Relaxed point defects in BaGa2Se4 (Cccm)

Each is one defect in a periodic cell, named by the atoms that it adds and removes. Nearby atoms may have rearranged, and its site needn't be the most stable one. Unless it was free, the lattice is the bulk crystal's, which may come from another functional.

One Se vacancy (Ba8Ga16Se31, charge +2), relaxed in r2SCAN:
55
Lattice="12.5986 0 0 6.2993 -11.4037 0 6.2993 0 -11.4643" pbc="T T T"
Ga 22.027 -8.63 -11.461
Ga 12.054 -4.079 -11.46
Se 14.237 -8.524 -9.623
Se 20.507 -8.539 -9.618
Se 11.038 -2.937 -9.632
Se 17.306 -2.822 -9.616
Ba 12.622 -11.317 -8.563
Ba 18.816 -11.373 -8.531
Ba 9.367 -5.668 -8.539
Ba 15.787 -5.734 -8.484
Se 11.021 -8.502 -7.604
Se 17.318 -8.547 -7.552
Se 7.847 -2.794 -7.563
Se 14.164 -2.81 -7.604
Se 20.399 -10.377 -5.75
Ga 9.44 -8.623 -5.774
Ga 12.583 -8.447 -5.758
Se 10.942 -4.644 -5.761
Ga 12.582 -2.891 -5.758
Se 14.1 -10.371 -5.718
Ga 15.741 -8.616 -5.701
Ga 18.888 -8.448 -5.71
Se 7.924 -6.695 -5.746
Se 14.219 -6.695 -5.73
Se 17.245 -4.641 -5.704
Ga 6.289 -2.889 -5.71
Ga 9.423 -2.725 -5.72
Ga 15.723 -2.725 -5.746
Se 4.767 -0.968 -5.746
Se 11.064 -0.966 -5.727
Se 11.011 -8.563 -3.918
Se 17.319 -8.514 -3.869
Se 7.864 -2.82 -3.861
Se 14.14 -2.805 -3.907
Ba 9.481 -5.753 -2.991
Ba 12.516 -11.38 -2.939
Ba 18.922 -11.327 -2.906
Ba 15.665 -5.674 -2.93
Se 11.04 -2.856 -1.878
Se 7.95 -8.54 -1.848
Se 14.218 -8.547 -1.847
Se 4.747 -2.941 -1.827
Se 11.195 -10.376 -0.004
Se 17.461 -10.24 -0.004
Ga 9.515 -8.631 0.001
Ga 6.41 -8.352 -0.008
Ga 12.643 -8.403 -0.004
Se 10.982 -6.672 -0.002
Se 4.767 -6.547 -0.001
Se 8.002 -4.851 -0.009
Se 14.243 -4.645 0
Ga 9.691 -3.221 -0.023
Ga 12.651 -2.87 -0.003
Ga 3.133 -2.701 0.001
Se 1.516 -0.94 0

One Se vacancy (Ba8Ga16Se31, charge -2), relaxed in r2SCAN:
55
Lattice="12.5986 0 0 6.2993 -11.4037 0 6.2993 0 -11.4643" pbc="T T T"
Ga 15.752 -8.666 -11.463
Ga 22.066 -8.697 -11.462
Se 10.947 -6.764 -11.461
Se 14.188 -8.569 -9.615
Se 20.478 -8.649 -9.621
Se 17.461 -2.914 -9.551
Se 10.895 -2.874 -9.532
Ba 15.692 -5.58 -8.768
Ba 12.526 -0.118 -8.685
Ba 9.453 -5.681 -8.615
Ba 6.314 -0.08 -8.634
Se 11.03 -8.567 -7.564
Se 17.324 -8.559 -7.595
Se 14.167 -2.825 -7.591
Se 7.89 -2.864 -7.547
Se 20.401 -10.414 -5.761
Ga 15.747 -8.65 -5.757
Ga 18.897 -8.486 -5.752
Se 14.246 -6.722 -5.76
Se 17.237 -4.705 -5.768
Se 14.097 -10.408 -5.711
Ga 9.452 -8.654 -5.72
Ga 12.598 -8.476 -5.714
Se 7.946 -6.73 -5.707
Se 10.935 -4.703 -5.704
Ga 6.29 -2.955 -5.746
Ga 12.589 -2.955 -5.743
Ga 9.447 -2.761 -5.716
Ga 15.742 -2.765 -5.741
Se 4.792 -1.006 -5.74
Se 11.093 -1.005 -5.735
Se 11.02 -8.566 -3.874
Se 17.321 -8.586 -3.908
Se 14.168 -2.882 -3.923
Se 7.853 -2.838 -3.883
Ba 15.761 -5.696 -2.851
Ba 6.21 -0.125 -2.79
Ba 12.619 -0.087 -2.837
Ba 9.394 -5.585 -2.698
Se 7.898 -8.575 -1.851
Se 4.609 -2.892 -1.937
Se 11.173 -2.913 -1.927
Se 14.191 -8.658 -1.847
Se 11.082 -10.443 -0.003
Se 17.421 -10.445 -0.005
Ga 6.32 -8.498 -0.002
Ga 12.617 -8.529 -0.006
Se 10.989 -6.767 0
Se 14.266 -4.743 -0.004
Se 7.926 -4.482 -0.003
Ga 12.567 -2.991 -0.004
Ga 3.205 -2.813 -0.005
Ga 6.456 -2.415 -0.01
Ga 9.348 -2.166 -0.001
Se 1.516 -1.056 -0.002

One Se vacancy (Ba8Ga16Se31, charge +1, atomic moments summing to 0.6 μB), relaxed in r2SCAN:
55
Lattice="12.5986 0 0 6.2993 -11.4037 0 6.2993 0 -11.4643" pbc="T T T"
Se 17.313 -6.694 -11.463
Ga 12.019 -4.168 -11.445
Se 20.463 -8.637 -9.611
Se 14.195 -8.471 -9.628
Se 11.013 -2.895 -9.605
Se 17.41 -2.776 -9.589
Ba 12.645 -11.304 -8.575
Ba 9.349 -5.678 -8.573
Ba 18.774 -11.395 -8.54
Ba 15.793 -5.695 -8.533
Se 11.018 -8.498 -7.597
Se 17.307 -8.535 -7.555
Se 7.854 -2.794 -7.561
Se 14.166 -2.807 -7.601
Se 20.392 -10.366 -5.76
Ga 9.434 -8.611 -5.77
Se 10.943 -4.651 -5.765
Ga 12.585 -2.895 -5.755
Se 4.77 -0.97 -5.763
Se 14.095 -10.363 -5.709
Ga 15.735 -8.606 -5.705
Ga 12.58 -8.439 -5.748
Ga 18.881 -8.438 -5.715
Se 7.919 -6.684 -5.733
Se 14.218 -6.684 -5.737
Se 17.245 -4.648 -5.707
Ga 6.29 -2.894 -5.717
Ga 9.427 -2.73 -5.722
Ga 15.727 -2.73 -5.745
Se 11.067 -0.969 -5.708
Se 10.998 -8.555 -3.915
Se 17.312 -8.513 -3.872
Se 7.866 -2.819 -3.867
Se 14.148 -2.806 -3.911
Ba 18.953 -11.313 -2.896
Ba 9.5 -5.712 -2.942
Ba 15.658 -5.681 -2.896
Ba 6.181 -0.001 -2.927
Se 14.166 -8.64 -1.863
Se 11.155 -2.81 -1.915
Se 7.906 -8.482 -1.841
Se 4.738 -2.905 -1.837
Se 11.104 -10.405 -0.004
Se 17.483 -10.341 -0.007
Ga 15.724 -8.695 -0.006
Ga 9.48 -8.599 0.001
Ga 12.623 -8.479 -0.004
Ga 6.333 -8.372 -0.006
Se 4.623 -6.631 0
Se 8.062 -4.748 -0.012
Se 14.267 -4.61 -0.001
Ga 9.844 -3.265 -0.029
Ga 12.717 -2.808 -0.004
Ga 3.181 -2.659 0.001
Se 1.571 -0.884 0.001

One Se vacancy (Ba8Ga16Se31, charge -1, atomic moments summing to 0.6 μB), relaxed in r2SCAN:
55
Lattice="12.5986 0 0 6.2993 -11.4037 0 6.2993 0 -11.4643" pbc="T T T"
Se 10.96 -6.741 -11.463
Ga 12.801 -2.657 -11.457
Se 14.198 -8.588 -9.623
Se 20.491 -8.624 -9.619
Se 11.001 -2.853 -9.591
Se 17.313 -2.837 -9.615
Ba 15.721 -5.639 -8.703
Ba 9.465 -5.673 -8.625
Ba 12.542 -0.067 -8.627
Ba 6.3 -0.048 -8.624
Se 11.038 -8.548 -7.574
Se 17.332 -8.549 -7.584
Se 7.884 -2.854 -7.567
Se 14.168 -2.832 -7.586
Se 17.238 -4.694 -5.753
Se 14.098 -10.398 -5.721
Se 20.399 -10.399 -5.75
Ga 9.452 -8.645 -5.739
Ga 15.75 -8.645 -5.748
Ga 12.601 -8.461 -5.722
Ga 18.899 -8.464 -5.735
Se 7.952 -6.715 -5.726
Se 14.253 -6.713 -5.743
Se 10.939 -4.694 -5.718
Ga 6.29 -2.946 -5.748
Ga 12.588 -2.945 -5.743
Ga 9.442 -2.758 -5.723
Ga 15.737 -2.76 -5.737
Se 4.788 -1.005 -5.743
Se 11.089 -1.002 -5.732
Se 11.017 -8.562 -3.887
Se 17.319 -8.567 -3.899
Se 14.16 -2.873 -3.907
Se 7.854 -2.846 -3.891
Ba 15.772 -5.681 -2.843
Ba 9.422 -5.645 -2.765
Ba 6.237 -0.074 -2.845
Ba 12.601 -0.054 -2.848
Se 4.721 -2.867 -1.86
Se 11.025 -2.839 -1.866
Se 7.911 -8.596 -1.847
Se 14.201 -8.632 -1.848
Se 11.13 -10.452 -0.004
Se 17.419 -10.42 -0.005
Ga 9.472 -8.685 0
Ga 15.773 -8.67 0.001
Ga 6.33 -8.478 -0.006
Ga 12.63 -8.511 -0.004
Se 10.988 -6.767 0
Se 7.902 -4.716 -0.002
Se 14.248 -4.676 -0.006
Ga 12.536 -2.941 -0.006
Ga 3.201 -2.762 0.001
Ga 9.226 -2.452 -0.008
Se 1.502 -1.03 -0.002

One Ba vacancy (Ba7Ga16Se32, charge -2), relaxed in r2SCAN:
55
Lattice="12.5986 0 0 6.2993 -11.4037 0 6.2993 0 -11.4643" pbc="T T T"
Se 23.713 -10.408 -11.442
Ga 15.735 -8.601 -11.433
Ga 12.611 -8.505 -11.412
Ga 18.892 -2.894 -11.413
Ga 15.772 -2.803 -11.441
Se 7.793 -0.995 -11.446
Se 20.479 -8.558 -9.655
Se 11.015 -2.84 -9.662
Se 14.193 -8.54 -9.606
Se 17.304 -2.852 -9.609
Ba 18.9 -11.4 -8.605
Ba 9.449 -5.698 -8.607
Ba 15.752 -5.697 -8.602
Se 11.01 -8.542 -7.598
Se 7.901 -2.85 -7.603
Se 17.32 -8.554 -7.544
Se 14.189 -2.837 -7.547
Se 14.099 -10.409 -5.756
Ga 9.473 -8.603 -5.769
Ga 12.593 -8.515 -5.79
Ga 6.307 -2.889 -5.805
Ga 9.436 -2.803 -5.773
Se 4.799 -0.994 -5.758
Se 20.408 -10.367 -5.723
Ga 15.716 -8.67 -5.7
Ga 18.894 -8.455 -5.712
Se 7.925 -6.69 -5.726
Se 14.233 -6.72 -5.73
Se 10.981 -4.716 -5.727
Se 17.263 -4.682 -5.728
Ga 12.611 -2.951 -5.72
Ga 15.78 -2.73 -5.692
Se 11.097 -1.038 -5.729
Se 11.025 -8.549 -3.904
Se 17.322 -8.55 -3.872
Se 7.872 -2.867 -3.917
Se 14.169 -2.867 -3.87
Ba 9.452 -5.706 -2.873
Ba 15.749 -5.706 -2.871
Ba 6.303 -0.005 -2.913
Ba 12.6 -0.003 -2.825
Se 14.181 -8.552 -1.872
Se 4.734 -2.865 -1.875
Se 7.882 -8.545 -1.833
Se 11.031 -2.868 -1.839
Se 11.103 -10.364 -0.017
Ga 15.781 -8.682 -0.039
Ga 12.615 -8.452 -0.028
Se 4.655 -6.724 -0.012
Se 10.979 -6.689 -0.019
Se 7.929 -4.716 -0.024
Se 14.244 -4.681 -0.017
Ga 6.294 -2.952 -0.026
Ga 3.122 -2.725 -0.05
Se 7.805 -1.039 -0.016

One Ba vacancy (Ba7Ga16Se32, charge -1, atomic moments summing to 0.6 μB), relaxed in r2SCAN:
55
Lattice="12.5986 0 0 6.2993 -11.4037 0 6.2993 0 -11.4643" pbc="T T T"
Ga 15.764 -2.796 -11.451
Se 23.713 -10.406 -11.438
Ga 15.743 -8.614 -11.437
Ga 12.607 -8.503 -11.42
Ga 18.897 -2.891 -11.423
Se 7.798 -0.992 -11.441
Se 11.018 -2.847 -9.654
Se 20.477 -8.553 -9.649
Se 14.187 -8.539 -9.61
Se 17.306 -2.847 -9.617
Ba 9.444 -5.693 -8.611
Ba 15.752 -5.692 -8.597
Ba 12.598 0.001 -8.603
Se 11.01 -8.541 -7.598
Se 7.902 -2.838 -7.606
Se 17.32 -8.547 -7.547
Se 14.188 -2.841 -7.549
Se 14.097 -10.405 -5.757
Ga 9.463 -8.617 -5.764
Ga 12.595 -8.507 -5.792
Ga 6.305 -2.883 -5.807
Ga 9.441 -2.797 -5.768
Se 4.795 -0.99 -5.761
Se 20.404 -10.371 -5.722
Ga 15.726 -8.667 -5.704
Ga 18.893 -8.454 -5.716
Se 7.931 -6.695 -5.736
Se 14.231 -6.723 -5.735
Se 10.98 -4.718 -5.73
Se 17.271 -4.674 -5.733
Ga 12.612 -2.954 -5.718
Ga 15.773 -2.734 -5.701
Se 11.096 -1.04 -5.724
Se 11.024 -8.559 -3.911
Se 17.322 -8.556 -3.875
Se 7.867 -2.865 -3.923
Se 14.173 -2.866 -3.869
Ba 9.45 -5.707 -2.873
Ba 15.755 -5.706 -2.871
Ba 6.302 -0.01 -2.895
Ba 12.6 -0.005 -2.838
Se 14.186 -8.554 -1.869
Se 4.729 -2.857 -1.867
Se 7.887 -8.556 -1.831
Se 11.036 -2.865 -1.837
Se 11.107 -10.369 -0.015
Ga 15.772 -8.678 -0.029
Ga 12.617 -8.453 -0.024
Se 4.654 -6.727 -0.007
Se 10.974 -6.694 -0.017
Se 7.934 -4.714 -0.017
Se 14.243 -4.676 -0.013
Ga 6.293 -2.954 -0.023
Ga 3.131 -2.729 -0.033
Se 7.802 -1.038 -0.015

One Ga vacancy (Ba8Ga15Se32, charge -3), relaxed in r2SCAN:
55
Lattice="12.5986 0 0 6.2993 -11.4037 0 6.2993 0 -11.4643" pbc="T T T"
Ga 22.237 -8.664 -11.46
Se 10.874 -6.662 -11.462
Se 20.474 -8.572 -9.632
Se 10.997 -2.864 -9.618
Se 17.291 -2.83 -9.613
Se 14.343 -8.587 -9.464
Ba 12.577 -11.208 -8.801
Ba 9.46 -5.757 -8.717
Ba 15.715 -5.797 -8.668
Ba 18.89 -11.361 -8.631
Se 11.02 -8.517 -7.57
Se 17.391 -8.537 -7.562
Se 7.88 -2.817 -7.596
Se 14.168 -2.847 -7.556
Se 14.12 -10.404 -5.764
Ga 15.768 -8.652 -5.772
Ga 12.631 -8.456 -5.755
Ga 6.3 -2.923 -5.766
Se 4.8 -0.996 -5.767
Se 20.423 -10.4 -5.707
Ga 9.477 -8.649 -5.705
Ga 18.927 -8.458 -5.711
Se 7.98 -6.707 -5.729
Se 14.281 -6.704 -5.743
Se 10.951 -4.675 -5.735
Se 17.251 -4.681 -5.731
Ga 12.601 -2.919 -5.702
Ga 15.749 -2.753 -5.715
Ga 9.445 -2.749 -5.747
Se 11.098 -0.994 -5.704
Se 11.092 -8.546 -3.908
Se 17.309 -8.536 -3.905
Se 7.861 -2.858 -3.908
Se 14.178 -2.829 -3.871
Ba 12.591 -11.367 -2.836
Ba 9.416 -5.801 -2.805
Ba 15.766 -5.769 -2.751
Ba 18.873 -11.216 -2.668
Se 8.09 -8.622 -2.031
Se 4.71 -2.872 -1.853
Se 11.002 -2.837 -1.861
Se 14.19 -8.585 -1.831
Se 17.133 -10.672 0
Se 11.094 -10.385 0
Ga 9.26 -8.651 -0.001
Ga 12.606 -8.478 -0.004
Se 10.951 -6.73 -0.005
Se 7.951 -4.673 -0.005
Se 14.166 -4.678 -0.005
Ga 6.278 -2.95 0.001
Ga 12.555 -2.91 -0.002
Ga 3.13 -2.809 -0.007
Ga 9.442 -2.72 -0.008
Se 1.528 -1.024 -0.004
Se 7.745 -1.019 0

One Ga vacancy (Ba8Ga15Se32, charge -2, atomic moments summing to 0.6 μB), loosely relaxed in r2SCAN:
55
Lattice="12.5986 0 0 6.2993 -11.4037 0 6.2993 0 -11.4643" pbc="T T T"
Se 17.415 -10.4 -11.456
Ga 22.167 -8.659 -11.456
Ga 12.584 -2.953 -11.46
Se 10.908 -6.717 -11.419
Se 20.463 -8.574 -9.619
Se 14.278 -8.536 -9.561
Se 11.005 -2.863 -9.618
Se 17.304 -2.82 -9.624
Ba 12.562 -11.258 -8.758
Ba 9.445 -5.744 -8.675
Ba 18.895 -11.373 -8.619
Ba 15.741 -5.747 -8.648
Se 11.016 -8.519 -7.569
Se 17.366 -8.533 -7.56
Se 7.88 -2.815 -7.592
Se 14.17 -2.844 -7.558
Se 14.105 -10.389 -5.778
Ga 15.758 -8.641 -5.756
Ga 6.298 -2.92 -5.762
Se 4.798 -0.991 -5.761
Se 20.411 -10.395 -5.71
Ga 9.465 -8.647 -5.715
Ga 18.913 -8.459 -5.707
Ga 12.613 -8.449 -5.746
Se 7.962 -6.709 -5.724
Se 14.263 -6.699 -5.738
Se 10.947 -4.674 -5.735
Se 17.251 -4.678 -5.727
Ga 12.6 -2.92 -5.708
Ga 9.445 -2.745 -5.743
Ga 15.749 -2.748 -5.718
Se 11.097 -0.992 -5.715
Se 11.057 -8.548 -3.895
Se 17.306 -8.546 -3.896
Se 7.861 -2.852 -3.906
Se 14.179 -2.841 -3.875
Ba 12.597 -11.377 -2.847
Ba 9.429 -5.764 -2.822
Ba 15.774 -5.764 -2.772
Ba 18.868 -11.292 -2.74
Se 8.073 -8.654 -1.98
Se 11.017 -2.847 -1.859
Se 14.181 -8.574 -1.838
Se 4.719 -2.875 -1.846
Se 17.18 -10.599 -0.039
Ga 9.349 -8.656 -0.004
Ga 12.61 -8.472 -0.001
Se 10.96 -6.718 -0.007
Se 7.952 -4.684 -0.006
Se 14.2 -4.694 -0.004
Ga 12.575 -2.927 -0.006
Ga 3.138 -2.797 -0.003
Ga 9.446 -2.739 -0.015
Se 1.521 -1.024 -0.006
Se 7.768 -1.022 -0.001

One interstitial Se atom (Ba8Ga16Se33, charge -2), relaxed in r2SCAN:
57
Lattice="12.5986 0 0 6.2993 -11.4037 0 6.2993 0 -11.4643" pbc="T T T"
Se 13.948 -1.259 -11.232
Ga 12.538 -3.392 -10.856
Se 14.202 -8.596 -9.69
Se 20.499 -8.568 -9.679
Se 17.337 -2.792 -9.703
Se 10.553 -2.312 -9.452
Se 12.571 -5.071 -9.149
Ba 15.608 -5.587 -8.733
Ba 9.558 -5.549 -8.686
Ba 18.853 -11.325 -8.596
Ba 6.374 -0.02 -8.625
Se 11.065 -8.575 -7.603
Se 17.34 -8.435 -7.603
Se 7.815 -2.847 -7.5
Se 14.314 -2.593 -7.475
Se 20.393 -10.346 -5.763
Ga 9.492 -8.646 -5.777
Ga 15.775 -8.588 -5.759
Ga 12.628 -8.497 -5.75
Ga 18.926 -8.385 -5.771
Se 8.024 -6.685 -5.793
Se 14.175 -10.388 -5.722
Se 14.231 -6.703 -5.738
Se 11.011 -4.598 -5.73
Se 17.194 -4.627 -5.689
Ga 12.653 -2.844 -5.748
Ga 9.45 -2.729 -5.711
Se 11.078 -0.95 -5.721
Ga 6.299 -2.944 -5.643
Ga 15.788 -2.617 -5.609
Se 4.894 -0.931 -5.603
Se 11.049 -8.657 -3.917
Se 17.358 -8.463 -3.923
Se 7.914 -2.911 -3.841
Se 14.164 -2.778 -3.823
Ba 9.646 -5.739 -2.974
Ba 18.877 -11.323 -2.921
Ba 15.712 -5.663 -2.85
Ba 6.352 -0.179 -2.709
Se 11.047 -2.728 -1.959
Se 14.161 -8.673 -1.932
Se 7.88 -8.521 -1.896
Se 4.889 -3.102 -1.558
Se 8.244 -4.785 -0.364
Se 1.446 -0.904 -0.158
Ga 15.729 -8.745 -0.087
Ga 9.468 -8.635 -0.07
Se 4.558 -6.821 -0.133
Se 11.024 -6.749 -0.054
Ga 9.456 -2.78 -0.114
Ga 12.578 -2.846 -0.099
Se 11.086 -10.415 -0.029
Se 17.421 -10.447 -0.028
Ga 6.299 -8.468 -0.037
Ga 12.625 -8.517 -0.05
Se 14.208 -4.604 -0.036
Ga 3.122 -2.637 -0.018

One interstitial Se atom (Ba8Ga16Se33, charge -1, atomic moments summing to 0.6 μB), relaxed in r2SCAN:
57
Lattice="12.5986 0 0 6.2993 -11.4037 0 6.2993 0 -11.4643" pbc="T T T"
Ga 12.768 -3.342 -11.447
Ga 9.465 -2.648 -11.363
Se 14.044 -1.228 -11.371
Se 14.173 -8.555 -9.665
Se 20.509 -8.596 -9.658
Se 17.356 -2.856 -9.672
Se 12.288 -4.409 -9.407
Se 10.385 -2.264 -9.23
Ba 9.438 -5.621 -8.662
Ba 15.495 -5.558 -8.667
Ba 18.873 -11.361 -8.608
Ba 6.36 -0.04 -8.594
Se 11.053 -8.575 -7.612
Se 17.334 -8.432 -7.605
Se 7.744 -2.901 -7.454
Se 14.346 -2.595 -7.438
Se 20.377 -10.366 -5.766
Ga 9.473 -8.669 -5.784
Ga 15.774 -8.596 -5.764
Ga 12.614 -8.513 -5.76
Ga 18.911 -8.402 -5.765
Se 8.014 -6.704 -5.766
Se 11.025 -4.616 -5.811
Se 14.171 -10.394 -5.739
Se 14.208 -6.713 -5.73
Ga 12.652 -2.843 -5.732
Ga 9.437 -2.747 -5.726
Se 11.073 -0.967 -5.703
Se 17.174 -4.673 -5.646
Ga 6.277 -2.987 -5.58
Ga 15.792 -2.656 -5.55
Se 4.883 -0.965 -5.563
Se 11.04 -8.684 -3.928
Se 17.345 -8.503 -3.918
Se 7.939 -2.932 -3.815
Se 14.137 -2.825 -3.796
Ba 9.722 -5.773 -3.029
Ba 18.913 -11.351 -2.897
Ba 15.716 -5.704 -2.847
Ba 6.399 -0.095 -2.777
Se 14.168 -8.621 -1.895
Se 7.905 -8.539 -1.88
Se 11.123 -2.798 -1.933
Se 4.786 -2.95 -1.662
Se 8.306 -4.853 -0.384
Ga 15.747 -8.74 -0.063
Se 4.598 -6.819 -0.096
Ga 12.636 -2.889 -0.051
Ga 9.55 -2.796 -0.105
Se 1.476 -0.929 -0.084
Se 17.418 -10.465 -0.023
Se 11.097 -10.414 -0.023
Ga 9.469 -8.635 -0.031
Ga 6.304 -8.503 -0.049
Ga 12.623 -8.507 -0.017
Se 11.014 -6.744 -0.003
Se 14.283 -4.628 -0.009

One interstitial Ba atom (Ba9Ga16Se32, charge +2), relaxed in r2SCAN:
57
Lattice="12.5986 0 0 6.2993 -11.4037 0 6.2993 0 -11.4643" pbc="T T T"
Ga 22.039 -8.702 -11.426
Se 10.893 -6.704 -11.366
Se 14.309 -4.704 -11.369
Ga 15.763 -2.708 -11.433
Se 20.423 -8.653 -9.628
Se 14.224 -8.46 -9.628
Se 10.977 -2.94 -9.628
Se 17.366 -2.747 -9.627
Ba 12.599 -11.33 -8.611
Ba 8.786 -5.702 -8.606
Ba 12.604 -5.703 -8.61
Ba 16.417 -5.7 -8.606
Ba 12.603 -0.072 -8.609
Se 17.371 -8.656 -7.593
Se 10.974 -8.454 -7.589
Se 14.234 -2.943 -7.586
Se 7.841 -2.742 -7.592
Se 14.05 -10.383 -5.762
Ga 15.753 -8.703 -5.798
Se 14.301 -6.704 -5.849
Se 10.902 -4.705 -5.846
Ga 9.446 -2.709 -5.788
Se 11.148 -1.028 -5.758
Se 20.459 -10.408 -5.732
Ga 9.432 -8.594 -5.692
Ga 18.889 -8.545 -5.7
Ga 12.592 -8.438 -5.74
Ga 12.61 -2.969 -5.742
Ga 6.314 -2.865 -5.705
Ga 15.776 -2.817 -5.688
Se 4.746 -1.001 -5.739
Se 7.861 -6.72 -5.647
Se 17.344 -4.691 -5.646
Se 17.266 -8.625 -3.914
Se 11.046 -8.49 -3.895
Se 14.153 -2.931 -3.897
Se 7.926 -2.798 -3.911
Ba 15.755 -5.762 -2.875
Ba 9.447 -5.659 -2.874
Ba 6.266 -0.003 -2.879
Ba 12.639 -0.01 -2.876
Se 7.859 -8.494 -1.858
Se 4.754 -2.925 -1.858
Se 14.232 -8.616 -1.848
Se 10.984 -2.804 -1.848
Ga 9.471 -8.597 -0.06
Ga 12.611 -8.535 -0.06
Se 11.031 -6.717 -0.103
Se 14.175 -4.691 -0.104
Ga 12.593 -2.875 -0.051
Ga 3.137 -2.812 -0.061
Se 11.053 -10.405 -0.023
Se 17.45 -10.378 0.001
Ga 6.31 -8.434 -0.015
Ga 6.297 -2.971 -0.013
Se 1.552 -1.006 -0.016
Se 7.757 -1.028 0.001

One interstitial Ga atom (Ba8Ga17Se32, charge +3), relaxed in r2SCAN:
57
Lattice="12.5986 0 0 6.2993 -11.4037 0 6.2993 0 -11.4643" pbc="T T T"
Ga 15.722 -8.392 -11.462
Ga 9.482 -3.008 -11.451
Se 23.74 -10.477 -11.426
Ga 18.847 -8.441 -11.364
Se 17.301 -6.584 -11.442
Se 20.504 -4.819 -11.442
Ga 18.957 -2.963 -11.355
Ga 15.873 -2.508 -11.365
Se 14.071 -0.93 -11.435
Se 17.235 -10.265 -11.287
Ga 21.927 -8.916 -11.348
Se 7.969 -1.136 -11.268
Ga 12.601 -5.695 -10.391
Se 13.804 -7.867 -9.699
Se 11.396 -3.518 -9.701
Se 20.441 -8.629 -9.519
Se 17.344 -2.777 -9.524
Ba 12.598 -11.365 -8.471
Ba 12.596 -0.047 -8.481
Ba 9.118 -5.751 -8.423
Ba 16.092 -5.653 -8.414
Se 10.97 -8.509 -7.569
Se 14.245 -2.891 -7.568
Se 17.34 -8.605 -7.519
Se 7.866 -2.8 -7.527
Ga 12.584 -8.449 -5.757
Se 14.249 -6.719 -5.809
Se 10.957 -4.695 -5.82
Ga 12.616 -2.962 -5.767
Se 14.08 -10.387 -5.706
Se 20.422 -10.427 -5.686
Ga 15.741 -8.662 -5.698
Ga 9.431 -8.645 -5.698
Ga 9.463 -2.752 -5.704
Ga 15.772 -2.777 -5.687
Se 4.783 -0.997 -5.677
Se 11.121 -1.022 -5.714
Ga 18.87 -8.536 -5.636
Se 7.876 -6.748 -5.615
Se 17.33 -4.672 -5.599
Ga 6.336 -2.887 -5.644
Se 11.044 -8.528 -3.886
Se 14.143 -2.903 -3.888
Se 17.28 -8.629 -3.818
Se 7.925 -2.796 -3.824
Ba 9.608 -5.678 -3.006
Ba 15.603 -5.74 -2.992
Ba 12.524 -11.324 -2.878
Ba 12.685 -0.091 -2.877
Se 7.94 -8.583 -1.891
Se 4.655 -2.818 -1.892
Se 14.157 -8.596 -1.729
Se 11.067 -2.823 -1.733
Ga 6.226 -8.552 -0.272
Se 8.018 -4.641 -0.261
Ga 6.374 -2.844 -0.284
Se 4.578 -6.763 -0.237

One interstitial Ga atom (Ba8Ga17Se32, charge +1), relaxed in r2SCAN:
57
Lattice="12.5986 0 0 6.2993 -11.4037 0 6.2993 0 -11.4643" pbc="T T T"
Ga 18.909 -8.479 -11.462
Ga 18.891 -2.932 -11.457
Se 14.076 -1.019 -11.46
Se 17.379 -10.384 -11.449
Ga 22.041 -8.691 -11.402
Se 10.958 -6.703 -11.436
Se 14.241 -4.714 -11.442
Ga 15.759 -2.728 -11.411
Se 7.822 -1.027 -11.443
Se 20.455 -8.596 -9.591
Se 14.173 -8.443 -9.633
Se 11.026 -2.963 -9.637
Se 17.335 -2.808 -9.592
Ga 12.597 -5.716 -9.292
Ba 12.595 -11.351 -8.579
Ba 12.603 -0.052 -8.579
Ba 9.164 -5.692 -8.547
Ba 16.03 -5.707 -8.547
Se 17.343 -8.615 -7.571
Se 11.01 -8.472 -7.598
Se 14.206 -2.915 -7.594
Se 7.863 -2.78 -7.564
Ga 12.603 -8.412 -5.762
Se 14.286 -6.694 -5.789
Se 10.921 -4.712 -5.789
Ga 12.606 -2.995 -5.766
Se 14.07 -10.373 -5.743
Se 20.44 -10.404 -5.731
Ga 15.747 -8.658 -5.744
Ga 9.451 -8.615 -5.735
Ga 18.888 -8.517 -5.705
Se 7.893 -6.725 -5.68
Se 17.307 -4.686 -5.677
Ga 6.308 -2.891 -5.707
Ga 9.455 -2.75 -5.734
Ga 15.753 -2.792 -5.724
Se 4.761 -1.001 -5.73
Se 11.134 -1.037 -5.742
Se 17.299 -8.608 -3.882
Se 11.045 -8.514 -3.911
Se 14.154 -2.909 -3.905
Se 7.893 -2.822 -3.88
Ba 12.575 -11.384 -2.882
Ba 9.475 -5.688 -2.896
Ba 15.733 -5.729 -2.894
Ba 12.636 -0.034 -2.883
Se 7.894 -8.544 -1.866
Se 4.722 -2.871 -1.867
Se 14.218 -8.578 -1.809
Se 10.995 -2.846 -1.811
Se 17.432 -10.391 0
Ga 9.469 -8.596 -0.022
Ga 6.324 -8.477 -0.049
Se 10.994 -6.694 -0.031
Se 14.212 -4.714 -0.037
Ga 6.285 -2.932 -0.046
Ga 3.139 -2.812 -0.029
